Relaxed structures: CdSe/ZnSe0.375Te0.625 on ZnTe(001)

Each layer is strained to the substrate's lattice, and an alloy is one quasirandom cell.

A superlattice of the two layers (Cd24Se35Te13Zn24), relaxed in r2SCAN:
96
Lattice="8.6083 0 0 0 8.6083 0 0 0 35.6342" pbc="T T T"
Cd 4.276 0.009 0.663
Cd 4.276 4.295 0.663
Cd 0.03 0.082 0.752
Cd 0.03 4.222 0.752
Se 6.432 0.016 2.228
Se 6.432 4.288 2.228
Se 2.179 0.017 2.29
Se 2.179 4.287 2.29
Cd 6.435 2.152 3.805
Cd 2.152 6.456 3.813
Cd 6.453 6.456 3.767
Cd 2.174 2.152 3.855
Se 4.314 6.456 5.349
Se 8.594 6.456 5.341
Se 4.318 2.152 5.395
Se 8.595 2.152 5.353
Cd 4.303 4.319 6.919
Cd 8.606 4.308 6.901
Cd 4.303 8.594 6.919
Cd 8.606 8.605 6.901
Se 2.145 4.307 8.462
Se 6.459 4.306 8.457
Se 2.145 8.606 8.462
Se 6.459 8.606 8.457
Cd 2.15 2.152 10.016
Cd 6.455 2.152 10
Cd 2.151 6.456 10.02
Cd 6.454 6.456 10.004
Se 4.312 2.152 11.561
Se 8.597 2.152 11.561
Se 4.312 6.456 11.563
Se 8.597 6.456 11.558
Cd 4.331 0.001 13.114
Cd 4.331 4.303 13.114
Cd 8.58 4.307 13.108
Cd 8.58 8.605 13.108
Se 2.148 4.311 14.617
Se 2.148 8.602 14.617
Se 6.459 4.31 14.705
Se 6.459 8.602 14.705
Cd 2.135 2.152 16.138
Cd 2.155 6.456 16.162
Cd 6.475 2.152 16.259
Cd 6.458 6.456 16.282
Se 4.253 2.152 17.732
Se 0.056 2.152 17.783
Se 0.056 6.456 17.784
Se 4.254 6.456 17.776
Zn 4.2 0.022 19.034
Zn 4.2 4.282 19.034
Zn 0.124 4.307 19.07
Zn 0.124 8.605 19.07
Te 6.447 0.012 20.431
Te 6.447 4.292 20.431
Se 2.176 0.014 20.475
Se 2.176 4.29 20.475
Zn 2.16 2.152 21.822
Zn 2.227 6.456 21.777
Zn 6.451 2.152 21.942
Zn 6.351 6.456 21.897
Se 0.027 2.152 23.193
Se 4.276 2.152 23.194
Se 4.263 6.456 23.218
Te 0.017 6.456 23.25
Zn 4.286 0.017 24.522
Zn 4.286 4.287 24.522
Zn 0.008 0.126 24.625
Zn 0.008 4.178 24.625
Te 2.182 0.039 26.094
Te 6.42 0.037 26.098
Te 2.182 4.265 26.094
Te 6.42 4.267 26.098
Zn 2.153 6.456 27.543
Zn 6.454 6.456 27.589
Zn 2.267 2.152 27.659
Zn 6.339 2.152 27.694
Te 0.028 2.152 29.083
Se 4.273 2.152 29.106
Te 0.03 6.456 29.095
Te 4.274 6.456 29.09
Zn 4.212 0.097 30.519
Zn 4.212 4.207 30.519
Zn 0.108 0.013 30.611
Zn 0.108 4.291 30.611
Se 2.192 0.032 31.976
Te 6.431 0.032 31.972
Se 2.192 4.272 31.976
Te 6.431 4.272 31.972
Zn 2.262 6.456 33.259
Zn 2.156 2.152 33.355
Zn 6.343 6.456 33.417
Zn 6.456 2.152 33.517
Se 0.044 2.152 34.721
Se 4.262 2.152 34.728
Te 0.043 6.456 34.716
Se 4.259 6.456 34.733
